Relaxed structures from a DFT study of these cases:
- the Al-H pair (Al on Ir's site and interstitial H) in Ir (Fm-3m); 108-site supercell
- Al on Ir's site in Ir (Fm-3m); 108-site supercell
- interstitial H in Ir (Fm-3m); 108-site supercell

They can include metastable forms, forms that only their symmetry keeps from distorting, and reference structures, such as a clean host or a free molecule. Many lattices were held, and may come from another functional. Learned potentials proposed many of the starting structures, and made any amorphous part.

A supercell with H in place of Ir (1 H and 107 Ir atoms), relaxed in r2SCAN:
108
Lattice="0 -11.5579 0 -11.5579 0 0 0 0 -11.5579" pbc="T T T"
Ir 0 -11.535 -11.535
Ir -9.654 -9.632 -11.535
Ir -1.903 -9.632 -11.535
Ir 0 -7.728 -11.535
Ir -9.654 -11.535 -9.632
Ir -1.903 -11.535 -9.632
Ir -7.725 -9.632 -9.632
Ir -3.833 -9.632 -9.632
H 0 -9.632 -9.632
Ir -9.654 -7.728 -9.632
Ir -5.779 -7.704 -9.632
Ir -1.903 -7.728 -9.632
Ir -7.714 -5.788 -9.632
Ir -3.844 -5.788 -9.632
Ir 0 -5.798 -9.632
Ir -9.631 -3.853 -9.632
Ir -5.779 -3.853 -9.632
Ir -1.927 -3.853 -9.632
Ir -7.714 -1.918 -9.632
Ir -3.844 -1.918 -9.632
Ir 0 -1.907 -9.632
Ir -5.779 -0.001 -9.632
Ir 0 -11.535 -7.728
Ir -9.654 -9.632 -7.728
Ir -5.779 -9.632 -7.704
Ir -1.903 -9.632 -7.728
Ir -7.708 -7.706 -7.706
Ir -3.85 -7.706 -7.706
Ir 0 -7.728 -7.728
Ir -9.632 -5.781 -7.706
Ir -5.779 -5.778 -7.704
Ir -1.926 -5.781 -7.706
Ir -7.704 -3.853 -7.704
Ir -3.854 -3.853 -7.704
Ir 0 -3.853 -7.704
Ir -9.632 -1.924 -7.706
Ir -5.779 -1.928 -7.704
Ir -1.926 -1.924 -7.706
Ir -7.708 0 -7.706
Ir -3.85 0 -7.706
Ir -7.714 -9.632 -5.788
Ir -3.844 -9.632 -5.788
Ir 0 -9.632 -5.798
Ir -9.632 -7.706 -5.781
Ir -5.779 -7.704 -5.778
Ir -1.926 -7.706 -5.781
Ir -7.706 -5.78 -5.78
Ir -3.851 -5.78 -5.78
Ir 0 -5.788 -5.788
Ir -9.63 -3.853 -5.778
Ir -5.779 -3.853 -5.779
Ir -1.928 -3.853 -5.778
Ir -7.706 -1.925 -5.78
Ir -3.851 -1.925 -5.78
Ir 0 -1.918 -5.788
Ir -9.632 0 -5.781
Ir -5.779 -0.001 -5.778
Ir -1.926 0 -5.781
Ir -9.631 -9.632 -3.853
Ir -5.779 -9.632 -3.853
Ir -1.927 -9.632 -3.853
Ir -7.704 -7.704 -3.853
Ir -3.854 -7.704 -3.853
Ir 0 -7.704 -3.853
Ir -9.63 -5.778 -3.853
Ir -5.779 -5.779 -3.853
Ir -1.928 -5.778 -3.853
Ir -7.706 -3.853 -3.853
Ir -3.852 -3.853 -3.853
Ir 0 -3.853 -3.853
Ir -9.63 -1.928 -3.853
Ir -5.779 -1.926 -3.853
Ir -1.928 -1.928 -3.853
Ir -7.704 -0.001 -3.853
Ir -3.854 -0.001 -3.853
Ir 0 -0.001 -3.853
Ir -7.714 -9.632 -1.918
Ir -3.844 -9.632 -1.918
Ir 0 -9.632 -1.907
Ir -9.632 -7.706 -1.924
Ir -5.779 -7.704 -1.928
Ir -1.926 -7.706 -1.924
Ir -7.706 -5.78 -1.925
Ir -3.851 -5.78 -1.925
Ir 0 -5.788 -1.918
Ir -9.63 -3.853 -1.928
Ir -5.779 -3.853 -1.926
Ir -1.928 -3.853 -1.928
Ir -7.706 -1.925 -1.925
Ir -3.851 -1.925 -1.925
Ir 0 -1.918 -1.918
Ir -9.632 0 -1.924
Ir -5.779 -0.001 -1.928
Ir -1.926 0 -1.924
Ir -5.779 -9.632 -0.001
Ir -7.708 -7.706 0
Ir -3.85 -7.706 0
Ir -9.632 -5.781 0
Ir -5.779 -5.778 -0.001
Ir -1.926 -5.781 0
Ir -7.704 -3.853 -0.001
Ir -3.854 -3.853 -0.001
Ir 0 -3.853 -0.001
Ir -9.632 -1.924 0
Ir -5.779 -1.928 -0.001
Ir -1.926 -1.924 0
Ir -7.708 0 0
Ir -3.85 0 0

A supercell with Al in place of Ir and interstitial H (1 Al, 1 H and 107 Ir atoms), relaxed in r2SCAN:
109
Lattice="0 -11.5579 0 -11.5579 0 0 0 0 -11.5579" pbc="T T T"
Ir -5.779 -9.632 -11.556
Ir 0 -3.853 -11.557
Ir -9.6 -9.632 -11.542
Ir -1.955 -9.632 -11.543
Ir -0.001 -7.675 -11.543
Ir -0.001 -0.03 -11.543
Ir -9.637 -11.553 -9.625
Ir -1.921 -11.553 -9.625
Ir -7.712 -9.632 -9.628
Ir -3.845 -9.632 -9.629
Ir -9.637 -7.71 -9.625
Ir -5.779 -7.704 -9.629
Ir -1.921 -7.71 -9.625
Ir -7.695 -5.769 -9.631
Ir -3.862 -5.769 -9.631
Ir 0 -5.786 -9.629
Ir -9.63 -3.853 -9.63
Ir -5.779 -3.853 -9.632
Ir -1.928 -3.853 -9.63
Ir -7.695 -1.936 -9.631
Ir -3.862 -1.936 -9.631
Ir 0 -1.92 -9.629
Ir -5.779 -0.002 -9.629
Al -0.002 -9.632 -9.547
Ir 0 -11.555 -7.705
Ir -9.635 -9.632 -7.706
Ir -5.779 -9.632 -7.708
Ir -1.924 -9.632 -7.705
Ir -7.706 -7.705 -7.704
Ir -3.851 -7.705 -7.704
Ir 0 -7.708 -7.705
Ir -9.631 -5.78 -7.704
Ir -5.779 -5.778 -7.701
Ir -1.927 -5.78 -7.704
Ir -7.704 -3.853 -7.701
Ir -3.853 -3.853 -7.701
Ir 0 -3.853 -7.708
Ir -9.631 -1.925 -7.704
Ir -5.779 -1.927 -7.701
Ir -1.927 -1.925 -7.704
Ir -7.706 0 -7.704
Ir -3.851 0 -7.704
Ir -7.695 -9.632 -5.769
Ir -3.863 -9.632 -5.769
Ir 0 -9.632 -5.787
Ir -9.629 -7.702 -5.782
Ir -5.779 -7.703 -5.778
Ir -1.929 -7.702 -5.782
Ir -7.706 -5.779 -5.78
Ir -3.852 -5.779 -5.78
Ir 0 -5.768 -5.769
Ir -9.629 -3.853 -5.779
Ir -5.779 -3.853 -5.778
Ir -1.928 -3.853 -5.778
Ir -7.706 -1.926 -5.78
Ir -3.852 -1.926 -5.78
Ir 0 -1.937 -5.769
Ir -9.629 -0.003 -5.782
Ir -5.779 -0.002 -5.778
Ir -1.929 -0.003 -5.782
Ir -9.627 -9.632 -3.858
Ir -5.779 -9.632 -3.853
Ir -1.931 -9.632 -3.857
Ir -7.703 -7.702 -3.854
Ir -3.855 -7.702 -3.854
Ir 0 -7.7 -3.858
Ir -9.628 -5.777 -3.854
Ir -5.779 -5.778 -3.852
Ir -1.93 -5.777 -3.854
Ir -7.705 -3.853 -3.853
Ir -3.854 -3.853 -3.852
Ir 0 -3.853 -3.853
Ir -9.628 -1.928 -3.854
Ir -5.779 -1.927 -3.852
Ir -1.93 -1.928 -3.854
Ir -7.703 -0.003 -3.854
Ir -3.855 -0.003 -3.854
Ir 0 -0.005 -3.858
Ir -0.002 -9.632 -1.983
Ir -7.695 -9.632 -1.938
Ir -3.864 -9.632 -1.937
Ir -9.624 -7.697 -1.932
Ir -5.779 -7.702 -1.926
Ir -1.935 -7.697 -1.931
Ir -7.705 -5.778 -1.925
Ir -3.854 -5.778 -1.925
Ir 0 -5.768 -1.938
Ir -9.628 -3.853 -1.927
Ir -5.779 -3.853 -1.925
Ir -1.93 -3.853 -1.927
Ir -7.705 -1.927 -1.925
Ir -3.854 -1.927 -1.925
Ir 0 -1.937 -1.938
Ir -9.624 -0.008 -1.932
Ir -5.779 -0.003 -1.926
Ir -1.935 -0.008 -1.931
H -11.519 -9.632 -0.127
Ir -7.707 -7.703 0
Ir -3.851 -7.704 0
Ir -9.63 -5.78 -0.001
Ir -5.779 -5.78 -0.002
Ir -1.928 -5.78 0
Ir -7.706 -3.853 -0.002
Ir -3.852 -3.853 -0.002
Ir -9.63 -1.925 -0.001
Ir -5.779 -1.926 -0.002
Ir -1.928 -1.925 0
Ir -7.707 -0.002 0
Ir -3.851 -0.002 0

A supercell with Al in place of Ir and interstitial H (1 Al, 1 H and 107 Ir atoms), relaxed in r2SCAN:
109
Lattice="0 -11.5579 0 -11.5579 0 0 0 0 -11.5579" pbc="T T T"
Ir -0.004 -11.552 -11.556
Ir -9.638 -9.627 -11.556
Ir -1.919 -9.632 -11.551
Ir 0 -7.713 -11.551
Ir -9.642 -11.548 -9.673
Ir -1.924 -11.552 -9.636
Ir -7.707 -9.624 -9.639
Ir -3.844 -9.63 -9.633
Al -0.004 -9.627 -9.636
Ir -9.638 -7.707 -9.636
Ir -5.778 -7.704 -9.632
Ir -1.919 -7.713 -9.631
Ir -7.696 -5.771 -9.633
Ir -3.86 -5.771 -9.631
Ir -0.002 -5.788 -9.633
Ir -9.632 -3.855 -9.634
Ir -5.776 -3.855 -9.632
Ir -1.928 -3.854 -9.632
Ir -7.689 -1.943 -9.639
Ir -3.861 -1.936 -9.633
Ir -0.008 -1.925 -9.639
Ir -5.776 0 -9.634
H -9.651 -11.539 -7.725
Ir -0.041 -11.548 -7.715
Ir -9.642 -9.59 -7.715
Ir -5.776 -9.629 -7.706
Ir -1.924 -9.627 -7.711
Ir -7.705 -7.703 -7.705
Ir -3.851 -7.705 -7.705
Ir -0.004 -7.707 -7.711
Ir -9.631 -5.781 -7.705
Ir -5.779 -5.779 -7.702
Ir -1.926 -5.781 -7.705
Ir -7.703 -3.855 -7.703
Ir -3.853 -3.852 -7.702
Ir -0.003 -3.855 -7.706
Ir -9.631 -1.966 -7.705
Ir -5.777 -1.929 -7.703
Ir -1.928 -1.926 -7.705
Ir -7.666 0 -7.705
Ir -3.85 -0.001 -7.705
Ir -7.689 -9.624 -5.763
Ir -3.861 -9.63 -5.77
Ir -0.008 -9.624 -5.78
Ir -9.631 -7.703 -5.779
Ir -5.777 -7.701 -5.778
Ir -1.929 -7.703 -5.781
Ir -7.705 -5.78 -5.778
Ir -3.852 -5.78 -5.781
Ir -0.002 -5.771 -5.77
Ir -9.629 -3.855 -5.776
Ir -5.778 -3.854 -5.779
Ir -1.931 -3.854 -5.778
Ir -7.699 -1.933 -5.773
Ir -3.851 -1.927 -5.778
Ir -0.007 -1.943 -5.763
Ir -5.777 -0.003 -5.776
Ir -1.928 0 -5.779
Ir -9.631 0 -5.739
Ir -1.928 -9.631 -3.851
Ir -7.705 -7.701 -3.851
Ir -3.853 -7.702 -3.852
Ir 0 -7.704 -3.851
Ir -9.629 -5.779 -3.853
Ir -5.779 -5.779 -3.852
Ir -1.93 -5.779 -3.852
Ir -7.705 -3.854 -3.851
Ir -3.853 -3.853 -3.852
Ir -9.629 -1.929 -3.85
Ir -5.778 -1.927 -3.851
Ir -1.931 -1.927 -3.851
Ir -7.703 -0.003 -3.85
Ir -3.853 -0.003 -3.853
Ir -9.632 -9.629 -3.85
Ir -5.776 -9.632 -3.85
Ir 0 -3.855 -3.85
Ir -0.003 0 -3.85
Ir -7.696 -9.63 -1.934
Ir -3.86 -9.633 -1.934
Ir -0.002 -9.63 -1.918
Ir -9.631 -7.705 -1.924
Ir -5.778 -7.702 -1.927
Ir -1.927 -7.705 -1.924
Ir -7.707 -5.78 -1.926
Ir -3.851 -5.78 -1.925
Ir 0.001 -5.771 -1.934
Ir -9.629 -3.852 -1.927
Ir -5.779 -3.853 -1.927
Ir -1.93 -3.853 -1.927
Ir -7.705 -1.927 -1.925
Ir -3.852 -1.925 -1.926
Ir -0.002 -1.936 -1.934
Ir -9.631 -0.001 -1.924
Ir -5.779 -0.003 -1.927
Ir -1.926 0 -1.924
Ir -5.778 -9.631 -0.001
Ir -7.707 -7.703 -0.002
Ir -3.85 -7.705 -0.001
Ir -9.631 -5.781 0
Ir -5.778 -5.779 -0.004
Ir -1.927 -5.782 -0.001
Ir -7.705 -3.854 -0.004
Ir -3.853 -3.853 -0.004
Ir 0 -3.854 -0.001
Ir -9.631 -1.926 -0.002
Ir -5.777 -1.927 -0.004
Ir -1.929 -1.924 -0.002
Ir -7.705 0 -0.002
Ir -3.851 0 0

A supercell with Al in place of Ir and interstitial H (1 Al, 1 H and 107 Ir atoms), relaxed in r2SCAN:
109
Lattice="0 -11.5579 0 -11.5579 0 0 0 0 -11.5579" pbc="T T T"
Ir -0.004 -11.555 -11.551
Ir -1.92 -9.632 -11.551
Ir -0.004 -7.708 -11.551
Ir -9.691 -9.632 -11.543
H -7.712 -9.632 -11.539
Ir -1.918 -11.552 -9.631
Ir -7.714 -9.632 -9.587
Ir -3.841 -9.632 -9.628
Al -0.006 -9.632 -9.626
Ir -9.646 -7.704 -9.624
Ir -5.772 -7.698 -9.625
Ir -1.918 -7.711 -9.631
Ir -7.697 -5.768 -9.629
Ir -3.859 -5.77 -9.632
Ir -0.002 -5.786 -9.631
Ir -9.634 -3.853 -9.63
Ir -5.778 -3.853 -9.63
Ir -1.926 -3.853 -9.633
Ir -7.697 -1.937 -9.629
Ir -3.859 -1.935 -9.632
Ir -0.002 -1.919 -9.631
Ir -9.646 -0.002 -9.624
Ir -5.772 -0.007 -9.625
Ir -0.001 -11.552 -7.71
Ir -9.642 -9.632 -7.711
Ir -5.776 -9.632 -7.703
Ir -1.917 -9.632 -7.714
Ir -7.708 -7.702 -7.702
Ir -3.848 -7.705 -7.704
Ir -0.001 -7.711 -7.71
Ir -9.631 -5.779 -7.703
Ir -5.778 -5.777 -7.701
Ir -1.926 -5.781 -7.705
Ir -7.705 -3.853 -7.703
Ir -3.852 -3.853 -7.702
Ir 0 -3.853 -7.705
Ir -9.631 -1.926 -7.703
Ir -5.778 -1.928 -7.701
Ir -1.926 -1.925 -7.705
Ir -7.708 -0.004 -7.702
Ir -3.848 0 -7.704
Ir -11.556 -9.632 -5.788
Ir -7.697 -9.632 -5.771
Ir -3.86 -9.632 -5.772
Ir -9.632 -7.703 -5.781
Ir -5.777 -7.701 -5.779
Ir -1.926 -7.706 -5.781
Ir -7.706 -5.78 -5.78
Ir -3.85 -5.779 -5.78
Ir 0 -5.77 -5.771
Ir -9.627 -3.853 -5.778
Ir -5.779 -3.853 -5.779
Ir -1.929 -3.853 -5.779
Ir -7.706 -1.926 -5.78
Ir -3.85 -1.926 -5.78
Ir 0 -1.935 -5.771
Ir -9.632 -0.002 -5.781
Ir -5.777 -0.005 -5.779
Ir -1.926 0.001 -5.781
Ir -9.634 -9.632 -3.855
Ir -5.775 -9.632 -3.858
Ir -1.925 -9.632 -3.852
Ir -7.705 -7.7 -3.855
Ir -3.851 -7.702 -3.855
Ir -0.001 -7.705 -3.854
Ir -9.629 -5.777 -3.854
Ir -5.779 -5.777 -3.854
Ir -1.929 -5.778 -3.854
Ir -7.705 -3.853 -3.852
Ir -3.852 -3.853 -3.853
Ir 0 -3.853 -3.853
Ir -9.629 -1.928 -3.854
Ir -5.779 -1.928 -3.854
Ir -1.929 -1.927 -3.854
Ir -7.705 -0.006 -3.855
Ir -3.851 -0.003 -3.855
Ir -0.001 0 -3.854
Ir -7.697 -9.632 -1.978
Ir -3.858 -9.632 -1.938
Ir -0.003 -9.632 -1.919
Ir -9.639 -7.699 -1.93
Ir -5.772 -7.696 -1.934
Ir -1.927 -7.703 -1.926
Ir -7.707 -5.778 -1.928
Ir -3.85 -5.778 -1.926
Ir -0.002 -5.769 -1.934
Ir -9.631 -3.853 -1.928
Ir -5.778 -3.853 -1.929
Ir -1.93 -3.853 -1.926
Ir -7.707 -1.927 -1.928
Ir -3.85 -1.927 -1.926
Ir -0.002 -1.936 -1.934
Ir -9.639 -0.006 -1.93
Ir -5.772 -0.009 -1.934
Ir -1.927 -0.002 -1.926
Ir -5.735 -9.632 -0.001
Ir -7.709 -7.664 -0.001
Ir -3.848 -7.703 0
Ir -9.635 -5.779 -0.001
Ir -5.777 -5.776 -0.003
Ir -1.928 -5.781 0
Ir -7.705 -3.853 -0.003
Ir -3.854 -3.853 -0.003
Ir 0 -3.853 0
Ir -9.635 -1.927 -0.001
Ir -5.777 -1.929 -0.003
Ir -1.928 -1.925 0
Ir -7.709 -0.041 -0.001
Ir -3.848 -0.003 0

A supercell with Al in place of Ir and interstitial H (1 Al, 1 H and 107 Ir atoms), relaxed in r2SCAN:
109
Lattice="0 -11.5579 0 -11.5579 0 0 0 0 -11.5579" pbc="T T T"
Ir -9.642 -9.633 -11.55
Ir -0.002 -7.716 -11.55
Al -0.108 -9.739 -9.739
Ir -9.588 -7.661 -9.68
Ir -9.642 -11.55 -9.633
Ir -7.704 -9.638 -9.638
Ir -3.846 -9.632 -9.632
Ir -5.776 -7.706 -9.632
Ir -1.918 -7.716 -9.633
Ir -7.686 -5.759 -9.63
Ir -3.862 -5.77 -9.632
Ir -0.006 -5.778 -9.638
Ir -5.777 -3.85 -9.632
Ir -1.928 -3.852 -9.633
Ir -9.632 -3.849 -9.632
Ir -7.696 -1.936 -9.632
Ir -3.867 -1.941 -9.633
Ir 0 -1.92 -9.632
Ir -5.779 -0.001 -9.633
Ir -1.938 -0.012 -9.635
H -10.607 -8.681 -8.681
Ir -0.002 -11.55 -7.716
Ir -9.588 -9.68 -7.661
Ir -5.776 -9.632 -7.706
Ir -1.918 -9.633 -7.716
Ir -7.698 -7.701 -7.701
Ir -3.851 -7.706 -7.706
Ir -0.049 -7.661 -7.661
Ir -9.628 -5.772 -7.701
Ir -5.778 -5.779 -7.703
Ir -1.933 -5.774 -7.705
Ir -7.705 -3.852 -7.703
Ir -3.852 -3.854 -7.702
Ir -0.001 -3.849 -7.706
Ir -9.632 -1.924 -7.706
Ir -5.78 -1.926 -7.702
Ir -1.928 -1.924 -7.705
Ir -7.7 -0.006 -7.705
Ir -3.85 -0.002 -7.705
Ir -7.686 -9.63 -5.759
Ir -3.862 -9.632 -5.77
Ir -0.006 -9.638 -5.778
Ir -9.628 -7.701 -5.772
Ir -5.778 -7.703 -5.779
Ir -1.933 -7.705 -5.774
Ir -11.557 -5.759 -5.759
Ir -7.704 -5.777 -5.777
Ir -3.855 -5.779 -5.779
Ir -9.629 -3.852 -5.779
Ir -5.779 -3.853 -5.779
Ir -1.931 -3.851 -5.778
Ir -7.705 -1.928 -5.779
Ir -3.852 -1.926 -5.782
Ir -0.001 -1.936 -5.77
Ir -9.632 -0.006 -5.774
Ir -5.778 -0.004 -5.778
Ir -1.927 -0.001 -5.783
Ir -5.777 -9.632 -3.85
Ir -1.928 -9.633 -3.852
Ir -7.705 -7.703 -3.852
Ir -3.852 -7.702 -3.854
Ir -9.629 -5.779 -3.852
Ir -5.779 -5.779 -3.853
Ir -1.931 -5.778 -3.851
Ir -7.706 -3.853 -3.853
Ir -3.854 -3.853 -3.853
Ir 0 -3.85 -3.85
Ir -9.628 -1.926 -3.854
Ir -5.779 -1.928 -3.853
Ir -1.931 -1.928 -3.854
Ir -7.705 -0.004 -3.851
Ir -3.855 -0.004 -3.854
Ir -0.001 -0.001 -3.852
Ir -9.632 -9.632 -3.849
Ir -0.001 -7.706 -3.849
Ir -7.696 -9.632 -1.936
Ir -3.867 -9.633 -1.941
Ir 0 -9.632 -1.92
Ir -9.632 -7.706 -1.924
Ir -5.78 -7.702 -1.926
Ir -1.928 -7.705 -1.924
Ir -7.705 -5.779 -1.928
Ir -3.852 -5.782 -1.926
Ir -0.001 -5.77 -1.936
Ir -9.628 -3.854 -1.926
Ir -5.779 -3.853 -1.928
Ir -1.931 -3.854 -1.928
Ir -7.708 -1.926 -1.926
Ir -3.854 -1.928 -1.928
Ir -0.001 -1.941 -1.941
Ir -9.631 -0.002 -1.924
Ir -5.78 -0.004 -1.928
Ir -1.93 -0.003 -1.929
Ir -5.779 -9.633 -0.001
Ir -1.938 -9.635 -0.012
Ir -7.7 -7.705 -0.006
Ir -3.85 -7.705 -0.002
Ir -9.632 -5.774 -0.006
Ir -5.778 -5.778 -0.004
Ir -1.927 -5.783 -0.001
Ir -7.705 -3.851 -0.004
Ir -3.855 -3.854 -0.004
Ir -0.001 -3.852 -0.001
Ir -9.631 -1.924 -0.002
Ir -5.78 -1.928 -0.004
Ir -1.93 -1.929 -0.003
Ir -7.709 -0.001 -0.001
Ir -3.855 -0.003 -0.003
Ir -0.004 -0.012 -0.012

A supercell with Al in place of Ir and interstitial H (1 Al, 1 H and 107 Ir atoms), relaxed in r2SCAN:
109
Lattice="0 -11.5579 0 -11.5579 0 0 0 0 -11.5579" pbc="T T T"
Ir 0.001 -11.554 -11.55
Ir -9.625 -9.644 -11.553
Ir -1.921 -9.64 -11.553
H -0.964 -6.749 -10.596
Ir -1.919 -11.554 -9.631
Ir -9.639 -11.549 -9.632
Ir -7.713 -9.633 -9.631
Ir -3.855 -9.644 -9.632
Al 0.001 -9.631 -9.631
Ir -1.976 -7.774 -9.576
Ir -9.629 -7.715 -9.628
Ir -5.781 -7.706 -9.631
Ir -7.695 -5.771 -9.632
Ir -3.869 -5.766 -9.629
Ir -11.499 -5.728 -9.573
Ir -5.781 -3.85 -9.631
Ir -9.621 -3.842 -9.632
Ir -1.93 -3.845 -9.628
Ir -7.697 -1.934 -9.631
Ir -3.862 -1.934 -9.631
Ir 0 -1.916 -9.631
Ir -5.78 0 -9.631
Ir 0 -11.549 -7.712
Ir -9.638 -9.632 -7.712
Ir -5.782 -9.633 -7.703
Ir -1.921 -9.644 -7.698
Ir -11.554 -7.715 -7.703
Ir -7.706 -7.705 -7.703
Ir -3.86 -7.705 -7.695
Ir -9.621 -5.782 -7.694
Ir -5.779 -5.778 -7.702
Ir -1.93 -5.779 -7.7
Ir -7.702 -3.851 -7.7
Ir -3.854 -3.851 -7.702
Ir -0.001 -3.842 -7.695
Ir -9.63 -1.921 -7.703
Ir -5.78 -1.926 -7.703
Ir -1.927 -1.923 -7.704
Ir -7.708 -0.001 -7.706
Ir -3.853 -0.004 -7.703
Ir -7.697 -9.631 -5.771
Ir -3.863 -9.634 -5.768
Ir 0.001 -9.633 -5.787
Ir -9.63 -7.705 -5.779
Ir -5.78 -7.703 -5.777
Ir -1.927 -7.705 -5.778
Ir -7.705 -5.779 -5.779
Ir -3.853 -5.78 -5.779
Ir 0 -5.771 -5.769
Ir -9.627 -3.851 -5.776
Ir -5.779 -3.853 -5.779
Ir -1.929 -3.851 -5.778
Ir -7.705 -1.924 -5.779
Ir -3.852 -1.925 -5.779
Ir 0 -1.934 -5.771
Ir -9.632 -0.001 -5.781
Ir -5.78 -0.004 -5.777
Ir -1.926 -0.002 -5.78
Ir -9.629 -9.633 -3.856
Ir -5.779 -9.631 -3.853
Ir -1.927 -9.633 -3.854
Ir -7.704 -7.703 -3.854
Ir -3.854 -7.703 -3.854
Ir 0 -7.706 -3.855
Ir -9.628 -5.778 -3.853
Ir -5.78 -5.778 -3.853
Ir -1.929 -5.779 -3.855
Ir -7.705 -3.853 -3.853
Ir -3.855 -3.851 -3.856
Ir 0 -3.85 -3.855
Ir -9.629 -1.926 -3.853
Ir -5.78 -1.926 -3.854
Ir -1.929 -1.926 -3.854
Ir -7.703 -0.004 -3.854
Ir -3.853 -0.003 -3.853
Ir 0 0 -3.854
Ir -7.694 -9.634 -1.936
Ir -3.861 -9.633 -1.935
Ir 0 -9.644 -1.928
Ir -9.621 -7.705 -1.934
Ir -5.78 -7.703 -1.928
Ir -1.929 -7.708 -1.93
Ir -11.555 -5.766 -1.942
Ir -7.705 -5.78 -1.927
Ir -3.863 -5.781 -1.937
Ir -9.628 -3.851 -1.928
Ir -5.782 -3.851 -1.929
Ir -1.929 -3.842 -1.937
Ir -7.706 -1.925 -1.925
Ir -3.853 -1.922 -1.927
Ir 0 -1.934 -1.936
Ir -9.629 -0.004 -1.926
Ir -5.779 -0.003 -1.926
Ir -1.927 -0.002 -1.926
Ir -1.983 -5.722 -0.057
Ir -5.78 -9.633 0
Ir -11.502 -7.774 -0.05
Ir -7.705 -7.705 -0.001
Ir -3.856 -7.708 -0.002
Ir -9.626 -5.779 -0.004
Ir -5.781 -5.779 -0.003
Ir -7.704 -3.851 -0.003
Ir -11.554 -3.845 -0.003
Ir -3.863 -3.842 -0.003
Ir -9.63 -1.923 0
Ir -5.78 -1.926 -0.003
Ir -1.927 -1.921 -0.001
Ir -7.706 -0.002 0
Ir -3.852 -0.002 0
